Relaxed structures: P-3m1 MgBr2(0001) on R-3m KPrO2(0001)

2 cells of MgBr2(0001) on 2 of KPrO2(0001), with [11-20] along [11-20]; the film is strained by −4.6% and −4.6% in the plane and +3.4% along its normal. The learned potential PET-MAD placed the film on the substrate, for up to three pairs of terminations. DFT then relaxed up to 6 Å on each side of the interface, with the rest of the substrate held and the rest of the film rigid, and the same atoms of each slab alone.

The interface (12 Br, 6 K, 6 Mg, 12 O and 6 Pr atoms), relaxed in r2SCAN+rVV10:
42
Lattice="-1.8235 3.1584 0 -5.4706 -3.1584 0 0 0 50.4" pbc="T T F"
K -3.82 -0.102 6.792
O -1.935 -1.116 8.372
O -5.415 -1.019 8.568
Pr -1.823 1.057 9.525
Pr -3.662 -2.111 9.783
O -3.607 0.025 10.94
O -0.063 -0.036 10.854
K -5.471 -1.053 12.766
K -1.823 -1.053 12.766
O -3.647 -2.106 14.654
O -1.823 1.053 14.654
Pr -3.647 0 15.869
Pr 0 0 15.869
O -5.471 -1.053 17.084
O -1.823 -1.053 17.084
K -3.647 -2.106 18.972
K -1.823 1.053 18.972
O -3.694 -0.027 20.811
O -5.406 -3.121 20.904
Pr -1.811 -1.046 21.95
Pr -5.484 -1.061 22.198
O -1.891 1.012 23.183
O -3.532 -2.039 23.366
K -3.496 0.088 24.871
Br -3.515 -2.011 27.708
Br -1.675 1.157 27.698
Mg -5.336 -0.957 29.28
Mg -1.679 -0.95 29.26
Br -5.333 -3.06 30.837
Br -3.507 0.1 30.826
Br -3.515 -2.007 34.139
Br -1.692 1.152 34.139
Mg -5.34 -0.954 35.698
Mg -1.693 -0.954 35.698
Br -5.34 -3.06 37.256
Br -3.516 0.098 37.256
Br -3.509 -2.008 40.571
Br -1.685 1.15 40.571
Mg -5.332 -0.953 42.13
Mg -1.685 -0.953 42.13
Br -5.333 -3.061 43.697
Br -3.509 0.098 43.697

The slab of R-3m KPrO2(0001) alone (6 K, 12 O and 6 Pr atoms), relaxed in r2SCAN+rVV10:
24
Lattice="-1.8235 3.1584 0 -5.4706 -3.1584 0 0 0 32" pbc="T T F"
K -3.82 -0.102 6.925
O -1.935 -1.116 8.504
O -5.415 -1.019 8.7
Pr -1.823 1.057 9.657
Pr -3.662 -2.111 9.915
O -0.063 -0.036 10.986
O -3.607 0.025 11.072
K -5.471 -1.053 12.898
K -1.823 -1.053 12.898
O -3.647 -2.106 14.786
O -1.823 1.053 14.786
Pr -3.647 0 16.001
Pr 0 0 16.001
O -5.471 -1.053 17.216
O -1.823 -1.053 17.216
K -3.647 -2.106 19.104
K -1.823 1.053 19.104
O -3.695 -0.028 20.944
O -5.403 -3.12 21.041
Pr -3.635 2.112 22.087
Pr -5.482 -1.06 22.336
O -1.893 1.011 23.317
O -5.35 1.121 23.507
K -3.488 0.091 25.023

The strained slab of P-3m1 MgBr2(0001) alone (12 Br and 6 Mg atoms), relaxed in r2SCAN+rVV10:
18
Lattice="-1.8235 3.1584 0 -5.4706 -3.1584 0 0 0 30.24" pbc="T T F"
Br -3.526 -2.015 7.128
Br -1.702 1.145 7.13
Mg -5.35 -0.959 8.693
Mg -1.704 -0.959 8.695
Br -5.349 -3.067 10.252
Br -3.526 0.091 10.252
Br -3.524 -2.009 13.554
Br -1.701 1.15 13.554
Mg -5.349 -0.956 15.113
Mg -1.702 -0.956 15.113
Br -5.349 -3.062 16.671
Br -3.525 0.097 16.671
Br -3.517 -2.01 19.985
Br -1.694 1.148 19.985
Mg -5.341 -0.955 21.545
Mg -1.694 -0.955 21.545
Br -5.341 -3.062 23.112
Br -3.518 0.096 23.112
